Relaxed structures: I41/a BaWO4(001) on P4mm PbTiO3(100)

1 cell of BaWO4(001) on 2 of PbTiO3(100), with [010] along [011]; the film is strained by +4.2% and −1.8% in the plane and −2.0% along its normal. The learned potential PET-MAD placed the film on the substrate, for up to three pairs of terminations. DFT then relaxed up to 6 Å on each side of the interface, with the rest of the substrate held and the rest of the film rigid, and the same atoms of each slab alone.

The slab of P4mm PbTiO3(100) alone (30 O, 10 Pb and 10 Ti atoms), relaxed in r2SCAN+rVV10:
50
Lattice="3.8953 4.1329 0 -3.8953 4.1329 0 0 0 30.72" pbc="T T F"
O -1.95 2.581 6.598
O 1.945 2.581 6.598
Pb 0.01 3.959 6.609
Pb 0.01 8.092 6.609
Ti -1.944 2.214 8.445
Ti 1.952 2.214 8.445
O -0.002 2.579 8.477
O -1.954 4.572 8.458
O 1.941 4.572 8.458
O -0.002 6.712 8.477
O -1.951 2.558 10.45
O 1.944 2.558 10.45
Pb 0.008 4.118 10.473
Pb 0.008 8.251 10.473
Ti -1.948 2.231 12.383
Ti 1.948 2.231 12.383
O 0 2.542 12.383
O -1.948 4.576 12.383
O 1.948 4.576 12.383
O 0 6.676 12.383
Pb 0 0.016 14.331
O -1.948 2.542 14.331
O 1.948 2.542 14.331
Pb 0 4.149 14.331
Ti -1.948 2.231 16.279
Ti 1.948 2.231 16.279
O 0 2.542 16.279
O -1.948 4.576 16.279
O 1.948 4.576 16.279
O 0 6.676 16.279
Pb 0 0.016 18.226
O -1.948 2.542 18.226
O 1.948 2.542 18.226
Pb 0 4.149 18.226
Ti -1.947 2.226 20.138
Ti 1.948 2.226 20.138
O 0 2.542 20.168
O -1.947 4.592 20.167
O 1.948 4.592 20.167
O 0 6.675 20.168
O -1.947 2.516 22.129
O 1.948 2.516 22.129
Pb 0.001 0.087 22.273
Pb 0.001 4.22 22.273
Ti -1.947 2.245 23.936
Ti 1.949 2.245 23.936
O -1.947 4.612 24.01
O 1.948 4.612 24.01
O 0.001 2.525 24.112
O 0.001 6.657 24.112

The slab of P4mm PbTiO3(100) alone (30 O, 10 Pb and 10 Ti atoms), relaxed in r2SCAN+rVV10:
50
Lattice="3.8953 4.1329 0 -3.8953 4.1329 0 0 0 30.72" pbc="T T F"
O 0.003 2.51 6.583
O 0.003 6.643 6.583
O -1.947 4.601 6.693
O 1.948 4.601 6.693
Ti -1.95 2.236 6.772
Ti 1.945 2.236 6.772
Pb 0 0.076 8.436
Pb 0 4.209 8.436
O -1.948 2.512 8.581
O 1.948 2.512 8.581
O 0.001 2.549 10.544
O -1.949 4.594 10.547
O 1.946 4.594 10.547
O 0.001 6.682 10.544
Ti -1.954 2.227 10.567
Ti 1.941 2.227 10.567
Pb 0 0.016 12.48
O -1.948 2.542 12.48
O 1.948 2.542 12.48
Pb 0 4.149 12.48
Ti -1.948 2.231 14.428
Ti 1.948 2.231 14.428
O 0 2.542 14.428
O -1.948 4.576 14.428
O 1.948 4.576 14.428
O 0 6.676 14.428
Pb 0 0.016 16.376
O -1.948 2.542 16.376
O 1.948 2.542 16.376
Pb 0 4.149 16.376
Ti -1.948 2.231 18.323
Ti 1.948 2.231 18.323
O 0 2.542 18.323
O -1.948 4.576 18.323
O 1.948 4.576 18.323
O 0 6.676 18.323
Pb 0.001 0.011 20.212
Pb 0.001 4.129 20.243
O -1.954 2.553 20.263
O 1.954 2.552 20.263
O 0.001 6.873 22.198
Ti -1.967 2.219 22.267
Ti 1.971 2.219 22.266
O 0.001 2.402 22.274
O -1.738 4.572 22.263
O 1.737 4.572 22.263
O -2.018 2.571 24.107
O 2.019 2.574 24.107
Pb 0.004 3.971 24.063
Pb 0.003 8.106 24.139
